Relaxed structures: 4H SiC(11-20) on R-3 MgTiO3(01-12)

1 cell of SiC(11-20) on 2 of MgTiO3(01-12), with [1-100] along [01-1-1]; the film is strained by +2.3% and +0.3% in the plane and −0.4% along its normal. The learned potential PET-MAD placed the film on the substrate, for up to three pairs of terminations. DFT then relaxed up to 6 Å on each side of the interface, with the rest of the substrate held and the rest of the film rigid, and the same atoms of each slab alone.

The interface (48 C, 20 Mg, 60 O, 48 Si and 20 Ti atoms), relaxed in r2SCAN+rVV10:
196
Lattice="0 5.4458 0 -10.0892 0 0 0 0 50.4" pbc="T T F"
O -5.751 3.89 7.52
O -0.706 3.89 7.52
O -6.65 1.094 7.645
O -1.605 1.094 7.645
Mg -7.435 2.95 7.95
Mg -2.391 2.95 7.95
Ti -5.234 0.079 8.045
Ti -0.189 0.079 8.045
O -9.027 1.642 8.515
O -3.982 1.642 8.515
O -8.505 4.521 8.667
O -3.46 4.521 8.667
Ti -7.674 0.558 9.398
Ti -2.629 0.558 9.398
Mg -10.023 3.153 9.409
Mg -4.978 3.153 9.409
O -5.886 5.251 9.767
O -0.841 5.251 9.767
O -6.851 2.476 9.889
O -1.806 2.476 9.889
O -8.28 0.663 11.153
O -3.236 0.663 11.153
O -9.241 3.347 11.29
O -4.196 3.347 11.29
Ti -7.554 2.595 11.586
Ti -2.51 2.595 11.586
Mg -5.049 5.286 11.606
Mg -0.004 5.286 11.606
O -6.578 3.998 12.325
O -1.534 3.998 12.325
O -6.029 1.432 12.412
O -0.984 1.432 12.412
Mg -7.567 0.131 13.136
Mg -2.522 0.131 13.136
Ti -5.045 2.844 13.142
Ti 0 2.844 13.142
O -8.409 2.078 13.431
O -3.364 2.078 13.431
O -9.393 4.775 13.546
O -4.348 4.775 13.546
O -5.741 2.989 14.871
O -0.697 2.989 14.871
O -6.725 0.241 14.986
O -1.681 0.241 14.986
Mg -7.567 2.188 15.281
Mg -2.522 2.188 15.281
Ti -5.045 4.92 15.275
Ti 0 4.92 15.275
O -9.105 0.886 16.006
O -4.061 0.886 16.006
O -8.551 3.769 16.103
O -3.506 3.769 16.103
Mg -5.045 2.467 16.828
Mg 0 2.467 16.828
Ti -7.567 5.181 16.834
Ti -2.522 5.181 16.834
O -5.886 4.414 17.122
O -0.842 4.414 17.122
O -6.87 1.666 17.238
O -1.826 1.666 17.238
O -8.264 5.325 18.562
O -3.219 5.325 18.562
O -9.247 2.578 18.677
O -4.203 2.578 18.677
Ti -7.567 1.811 18.966
Ti -2.522 1.811 18.966
Mg -5.045 4.525 18.972
Mg 0 4.525 18.972
O -6.587 3.218 19.718
O -1.538 3.211 19.711
O -6.021 0.674 19.798
O -0.989 0.66 19.81
Ti -5.047 2.072 20.536
Ti -0.007 2.067 20.535
Mg -7.558 4.825 20.542
Mg -2.5 4.79 20.555
O -8.415 1.313 20.8
O -3.369 1.312 20.799
O -9.371 3.989 20.904
O -4.349 3.99 20.9
O -0.661 2.205 22.294
O -5.754 2.27 22.315
O -1.568 4.861 22.409
O -6.653 5.061 22.375
Mg -2.502 1.398 22.627
Ti -5.073 4.158 22.603
Mg -7.633 1.559 22.651
Ti -9.935 4.097 22.67
O -3.943 0.057 23.162
O -9.13 0.187 23.342
O -8.368 3.234 23.378
O -3.569 2.958 23.458
Ti -2.543 4.325 24.102
Mg -4.952 1.454 24.206
Ti -7.572 4.726 24.305
Mg -0.163 1.522 24.354
O -2.186 0.921 24.604
O -7.342 1.197 24.741
O -0.579 3.557 24.652
O -5.64 4.483 24.691
Si -7.175 2.155 26.135
C -7.987 3.895 26.086
Si -4.823 3.976 26.125
Si -9.879 4.106 26.125
C -2.929 4.188 26.093
Si -2.093 0.445 26.218
C -5.345 2.251 26.18
C -0.274 0.387 26.255
C -7.893 1.281 27.63
Si -4.759 1.322 27.623
C -2.869 1.38 27.621
C -0.37 3.116 27.609
Si -2.267 3.176 27.597
Si -7.31 4.916 27.605
C -5.411 4.968 27.604
Si -9.777 1.322 27.666
C -2.876 4.077 29.149
Si -2.228 0.435 29.167
C -0.332 0.412 29.2
Si -7.268 2.22 29.161
C -5.373 2.241 29.176
Si -9.82 4.05 29.155
C -7.923 4.021 29.152
Si -4.772 4.05 29.152
Si -9.807 1.322 30.707
C -7.914 1.321 30.695
Si -4.766 1.334 30.697
C -2.873 1.337 30.693
Si -2.245 3.142 30.685
C -0.345 3.125 30.689
Si -7.29 4.961 30.685
C -5.389 4.974 30.685
Si -2.243 0.407 32.224
C -0.343 0.399 32.224
Si -7.287 2.249 32.224
C -5.386 2.256 32.224
Si -9.812 4.044 32.224
C -7.917 4.052 32.224
Si -4.767 4.06 32.224
C -2.873 4.05 32.224
Si -9.812 1.321 33.755
C -7.917 1.329 33.755
Si -4.767 1.337 33.755
C -2.873 1.327 33.755
Si -2.243 3.13 33.754
C -0.343 3.122 33.755
Si -7.287 4.972 33.755
C -5.386 4.978 33.755
Si -2.243 0.407 35.285
C -0.343 0.399 35.285
Si -7.287 2.249 35.285
C -5.386 2.256 35.285
Si -9.812 4.044 35.285
C -7.917 4.052 35.285
Si -4.767 4.06 35.285
C -2.873 4.05 35.285
Si -9.812 1.321 36.816
C -7.917 1.329 36.816
Si -4.767 1.337 36.815
C -2.873 1.327 36.816
Si -2.243 3.13 36.815
C -0.343 3.122 36.816
Si -7.287 4.972 36.815
C -5.386 4.978 36.816
Si -2.245 0.41 38.348
C -0.345 0.399 38.345
Si -7.291 2.248 38.348
C -5.391 2.259 38.344
Si -9.813 4.043 38.341
C -7.919 4.051 38.344
Si -4.768 4.06 38.342
C -2.875 4.054 38.342
Si -9.815 1.328 39.858
C -7.916 1.335 39.885
Si -4.771 1.331 39.858
C -2.873 1.324 39.883
Si -2.242 3.131 39.853
C -0.342 3.135 39.866
Si -7.285 4.974 39.855
C -5.385 4.97 39.868
C -0.369 0.383 41.424
C -5.41 2.275 41.425
C -7.942 4.035 41.423
Si -4.777 4.048 41.438
Si -9.823 4.056 41.435
C -2.897 4.072 41.422
Si -2.252 0.405 41.465
Si -7.295 2.256 41.463
Si -4.652 1.149 42.687
Si -9.698 1.508 42.686
Si -2.148 2.916 42.656
Si -7.191 5.19 42.659
C -0.412 3.081 42.836
C -5.458 5.022 42.84
C -7.965 1.311 42.92
C -2.921 1.349 42.921

The strained slab of 4H SiC(11-20) alone (48 C and 48 Si atoms), relaxed in r2SCAN+rVV10:
96
Lattice="0 5.4458 0 -10.0892 0 0 0 0 30.24" pbc="T T F"
C -7.981 4.058 6.694
C -2.936 4.079 6.694
C -0.436 0.364 6.797
C -5.481 2.327 6.797
Si -4.677 3.908 6.915
Si -9.722 4.228 6.914
Si -2.172 0.217 6.967
Si -7.217 2.474 6.966
Si -9.843 1.343 8.198
C -7.959 1.329 8.216
Si -4.798 1.348 8.198
C -2.914 1.362 8.216
Si -2.27 3.147 8.156
C -0.382 3.122 8.203
Si -7.315 4.99 8.156
C -5.426 5.015 8.202
Si -2.255 0.422 9.773
C -0.355 0.431 9.773
Si -7.3 2.268 9.773
C -5.4 2.26 9.773
Si -9.821 4.071 9.768
C -7.926 4.079 9.751
Si -4.777 4.066 9.768
C -2.881 4.058 9.751
Si -9.826 1.336 11.295
C -7.933 1.345 11.294
C -2.889 1.346 11.294
Si -4.782 1.354 11.294
C -0.359 3.14 11.289
Si -2.26 3.152 11.285
Si -7.305 4.985 11.285
C -5.403 4.996 11.289
Si -2.257 0.424 12.824
C -0.356 0.416 12.824
Si -7.301 2.266 12.824
C -5.4 2.272 12.824
Si -9.825 4.061 12.824
C -7.931 4.069 12.824
Si -4.781 4.077 12.824
C -2.886 4.067 12.824
Si -9.825 1.338 14.354
C -7.931 1.346 14.354
C -2.886 1.344 14.354
Si -4.781 1.354 14.354
Si -2.257 3.147 14.354
C -0.356 3.139 14.354
Si -7.301 4.989 14.354
C -5.4 4.995 14.354
Si -2.257 0.424 15.884
C -0.356 0.416 15.885
Si -7.301 2.266 15.885
C -5.4 2.272 15.885
Si -9.825 4.061 15.885
C -7.931 4.069 15.885
Si -4.781 4.077 15.885
C -2.886 4.067 15.885
Si -9.825 1.338 17.415
C -7.931 1.346 17.415
C -2.886 1.344 17.415
Si -4.781 1.354 17.415
Si -2.257 3.147 17.415
C -0.356 3.139 17.415
Si -7.301 4.989 17.415
C -5.4 4.995 17.415
Si -2.258 0.427 18.947
C -0.359 0.416 18.945
Si -7.304 2.265 18.948
C -5.404 2.276 18.943
Si -9.826 4.06 18.941
C -7.933 4.068 18.943
Si -4.782 4.077 18.942
C -2.888 4.071 18.942
Si -9.828 1.345 20.458
Si -4.785 1.348 20.457
C -2.886 1.341 20.483
C -7.93 1.352 20.484
Si -2.256 3.148 20.453
C -0.356 3.151 20.466
Si -7.299 4.991 20.454
C -5.398 4.987 20.467
C -0.382 0.4 22.023
C -5.424 2.292 22.025
Si -9.837 4.072 22.034
C -7.956 4.052 22.023
Si -4.791 4.065 22.037
C -2.91 4.088 22.021
Si -2.266 0.422 22.065
Si -7.309 2.273 22.062
Si -4.666 1.167 23.287
Si -9.711 1.525 23.286
Si -2.161 2.933 23.256
Si -7.205 5.207 23.258
C -0.426 3.098 23.436
C -5.471 5.039 23.439
C -7.979 1.328 23.52
C -2.934 1.366 23.521
